Relaxed surfaces of NH12GaC3 (R3m)

Miller indices refer to the conventional cell with roughly a = 9.3 Å, c = 6.7 Å. A slab's termination, or an adsorbate's site, needn't be the most stable one. Unless it was free, the lattice is the bulk crystal's, which may come from another functional.

A (11-23) slab (18 C, 6 Ga, 72 H and 6 N atoms), relaxed in r2SCAN+rVV10 with the first 50 atoms held:
102
Lattice="5.6828 0 0 1.6038 13.9771 0 0 0 28.3835" pbc="T T F"
H 2.816 2.878 11.402
H 6.763 13.386 11.637
H 4.029 9.955 11.662
H 5.78 3.116 11.816
C 5.166 4.016 11.873
H 2.816 5.247 11.923
H 5.78 4.856 12.199
H 3.851 1.769 12.334
C 3.238 2.67 12.39
H 1.602 7.188 12.452
Ga 6.46 8.483 12.747
N 4.069 3.804 12.837
H 4.759 13.122 12.836
C 3.238 5.021 12.908
H 1.602 9.781 13.022
H 2.425 2.513 13.1
H 3.851 5.862 13.234
H 2.816 11.766 13.357
H 2.425 4.865 13.617
H 5.159 8.297 13.593
H 5.78 12.004 13.772
C 5.166 12.904 13.829
H 1.212 0.158 13.878
H 5.78 13.744 14.154
H 3.851 10.657 14.289
C 3.238 11.558 14.346
H 5.681 2.099 14.407
Ga 4.856 3.393 14.702
H 3.155 8.033 14.791
N 4.069 12.692 14.792
C 3.238 13.909 14.863
H 5.681 4.692 14.977
H 2.425 11.401 15.055
H 2.247 0.773 15.19
H 1.212 6.676 15.312
H 3.555 3.207 15.548
H 2.425 13.753 15.572
H 4.176 6.915 15.727
C 3.562 7.815 15.784
H 1.212 9.046 15.833
H 4.176 8.655 16.11
H 2.247 5.568 16.244
C 1.635 6.468 16.301
H 5.681 10.987 16.362
H 1.551 2.944 16.746
N 2.465 7.603 16.747
Ga 4.856 12.281 16.658
C 1.635 8.819 16.818
H 5.681 13.58 16.933
H 0.821 6.312 17.01
H 5.698 0.449 6.844
H 2.604 13.152 7.615
H 5.301 13.258 7.683
C 0.529 0.145 7.765
H 1.297 0.877 8.011
H 4.097 1.695 8.23
H 6.331 12.04 8.486
C 5.848 13.01 8.602
N 5.267 0.05 8.882
H 6.291 9.222 8.859
C 4.631 1.353 9.127
H 5.396 2.081 9.393
H 5.146 12.963 9.433
H 4.311 7.89 9.491
H 1.621 8.125 9.839
C 6.701 9.033 9.861
H 3.927 1.257 9.95
H 4.37 10.333 9.954
H 2.828 12.102 10.062
H 1.647 9.872 10.159
H 5.361 6.822 10.468
C 4.763 7.733 10.481
Ga 2.261 13.445 10.642
H 1.668 0.662 10.67
N 5.622 8.869 10.838
H 4.751 4.236 10.877
C 4.82 10.098 10.927
H 3.977 7.63 11.229
H 5.454 10.925 11.246
H 2.244 9.659 17.153
H 3.494 12.084 17.382
H 2.655 1.742 17.48
H 5.32 1.659 17.453
H 6.504 8.666 17.527
C 2.081 2.65 17.669
H 2.766 3.45 17.955
H 4.118 5.837 18.065
H 0.728 0.432 18.166
H 5.537 4.004 18.196
C 0.183 1.357 18.36
Ga 3.384 7.114 18.617
N 1.13 2.407 18.752
H 4.265 8.392 18.76
C 6.09 3.646 19.075
H 5.146 1.187 19.158
H 1.118 4.411 19.388
H 2.12 6.906 19.489
H 2.869 0.468 19.78
H 5.381 3.455 19.879
Ga 2.235 1.737 20.45
H 3.181 2.974 20.59
H 1.076 1.544 21.462
